Relaxed structures: Fm-3m SrF2(111) on P63mc PbI2(0001) [4H polytype]

4 cells of SrF2(111) on 3 of PbI2(0001), with [1-10] along [1-100]; the film is strained by −3.1% and −3.1% in the plane and +2.9% along its normal. The learned potential PET-MAD placed the film on the substrate, for up to three pairs of terminations. DFT then relaxed up to 6 Å on each side of the interface, with the rest of the substrate held and the rest of the film rigid, and the same atoms of each slab alone.

The interface (48 F, 24 I, 12 Pb and 24 Sr atoms), relaxed in r2SCAN+rVV10:
108
Lattice="0 7.915 0 -6.8545 -3.9575 0 0 0 60.48" pbc="T T F"
I -4.572 2.634 6.802
I -0.002 2.634 6.802
I -2.287 6.591 6.802
Pb -2.286 1.314 8.687
Pb -4.57 5.272 8.687
Pb -0.001 5.272 8.687
I -4.574 -0.005 10.565
I -2.289 3.953 10.565
I -0.004 7.91 10.565
I -4.57 -2.638 13.893
I -2.285 1.319 13.893
I 0 5.277 13.893
Pb -2.285 -1.319 15.775
Pb -4.57 2.638 15.775
Pb 0 2.638 15.775
I -4.57 0 17.656
I 0 0 17.656
I -2.285 3.958 17.656
I -2.285 -1.319 20.954
I -4.57 2.638 20.954
I 0 2.638 20.954
Pb -4.57 -2.638 22.836
Pb -2.285 1.319 22.836
Pb 0 5.277 22.836
I -4.57 0 24.717
I 0 0 24.717
I -2.285 3.958 24.717
I -4.538 -2.614 28.031
I -2.303 1.328 28.029
I -0.015 5.306 28.025
Pb -2.276 -1.288 29.914
Pb -4.583 2.661 29.895
Pb -0.003 2.652 29.891
I -2.275 3.944 31.748
I -6.842 -3.918 31.818
I -4.597 0.042 31.794
F -5.991 -1.596 34.747
F -2.531 0.394 34.751
F -5.979 2.373 34.762
F -2.559 4.364 34.842
Sr -4.833 0.389 35.63
Sr -1.41 2.374 35.663
Sr -4.848 4.353 35.668
Sr -1.402 6.338 35.671
F -3.699 -1.575 36.556
F -0.268 0.399 36.569
F -3.7 2.363 36.552
F -0.252 4.351 36.552
F -4.838 0.397 38.173
F -1.412 2.378 38.175
F -4.838 4.356 38.177
F -1.41 6.335 38.177
Sr -3.697 -1.577 39.075
Sr -0.268 0.401 39.084
Sr -3.697 2.375 39.072
Sr -0.267 4.357 39.073
F -5.981 -1.579 39.966
F -2.553 0.4 39.966
F -5.981 2.378 39.966
F -2.553 4.357 39.966
F -3.696 -1.578 41.615
F -0.269 0.4 41.615
F -3.696 2.379 41.615
F -0.269 4.358 41.615
Sr -5.98 -1.578 42.507
Sr -2.553 0.4 42.507
Sr -5.98 2.379 42.507
Sr -2.553 4.358 42.507
F -4.838 0.4 43.398
F -1.411 2.378 43.398
F -4.838 4.357 43.398
F -1.411 6.336 43.398
F -5.981 -1.578 45.047
F -2.554 0.4 45.047
F -5.981 2.379 45.047
F -2.554 4.358 45.047
Sr -4.838 0.4 45.938
Sr -1.411 2.379 45.938
Sr -4.838 4.358 45.938
Sr -1.411 6.337 45.938
F -3.696 -1.579 46.829
F -0.268 0.4 46.829
F -3.696 2.378 46.829
F -0.268 4.357 46.829
F -4.839 0.4 48.478
F -1.411 2.379 48.478
F -4.839 4.358 48.478
F -1.411 6.337 48.478
Sr -3.7 -1.578 49.372
Sr -0.273 0.401 49.372
Sr -3.7 2.379 49.372
Sr -0.273 4.358 49.372
F -5.979 -1.578 50.268
F -2.552 0.401 50.268
F -5.979 2.379 50.268
F -2.552 4.358 50.268
F -3.696 -1.581 51.885
F -0.268 0.398 51.885
F -3.696 2.377 51.885
F -0.268 4.355 51.885
Sr -5.981 -1.582 52.789
Sr -2.553 0.397 52.789
Sr -5.981 2.376 52.789
Sr -2.553 4.354 52.789
F -4.836 0.4 53.678
F -1.409 2.379 53.678
F -4.836 4.357 53.678
F -1.409 6.336 53.678

The strained slab of Fm-3m SrF2(111) alone (48 F and 24 Sr atoms), relaxed in r2SCAN+rVV10:
72
Lattice="0 7.915 0 -6.8545 -3.9575 0 0 0 32" pbc="T T F"
F -5.98 -1.582 6.543
F -2.553 0.397 6.543
F -5.98 2.375 6.543
F -2.553 4.354 6.543
Sr -4.838 0.397 7.434
Sr -1.411 2.376 7.434
Sr -4.838 4.354 7.434
Sr -1.411 6.333 7.434
F -3.694 -1.582 8.337
F -0.267 0.397 8.337
F -3.694 2.376 8.337
F -0.267 4.354 8.337
F -4.838 0.399 9.953
F -1.411 2.378 9.953
F -4.838 4.356 9.953
F -1.411 6.335 9.953
Sr -3.696 -1.579 10.85
Sr -0.268 0.4 10.85
Sr -3.696 2.378 10.85
Sr -0.268 4.357 10.85
F -5.981 -1.579 11.745
F -2.553 0.4 11.745
F -5.981 2.378 11.745
F -2.553 4.357 11.745
F -3.696 -1.578 13.395
F -0.269 0.4 13.395
F -3.696 2.379 13.395
F -0.269 4.358 13.395
Sr -5.98 -1.578 14.286
Sr -2.553 0.4 14.286
Sr -5.98 2.379 14.286
Sr -2.553 4.358 14.286
F -4.838 0.4 15.177
F -1.411 2.378 15.177
F -4.838 4.357 15.177
F -1.411 6.336 15.177
F -5.981 -1.578 16.826
F -2.554 0.4 16.826
F -5.981 2.379 16.826
F -2.554 4.358 16.826
Sr -4.838 0.4 17.718
Sr -1.411 2.379 17.718
Sr -4.838 4.358 17.718
Sr -1.411 6.337 17.718
F -3.696 -1.579 18.608
F -0.268 0.4 18.608
F -3.696 2.378 18.608
F -0.268 4.357 18.608
F -4.839 0.4 20.257
F -1.411 2.379 20.257
F -4.839 4.358 20.257
F -1.411 6.337 20.257
Sr -3.7 -1.578 21.152
Sr -0.273 0.401 21.152
Sr -3.7 2.379 21.152
Sr -0.273 4.358 21.152
F -5.979 -1.578 22.047
F -2.552 0.401 22.047
F -5.979 2.379 22.047
F -2.552 4.358 22.047
F -3.696 -1.581 23.665
F -0.268 0.398 23.665
F -3.696 2.377 23.665
F -0.268 4.355 23.665
Sr -5.981 -1.582 24.568
Sr -2.553 0.397 24.568
Sr -5.981 2.376 24.568
Sr -2.553 4.354 24.568
F -4.836 0.4 25.457
F -1.409 2.379 25.457
F -4.836 4.357 25.457
F -1.409 6.336 25.457
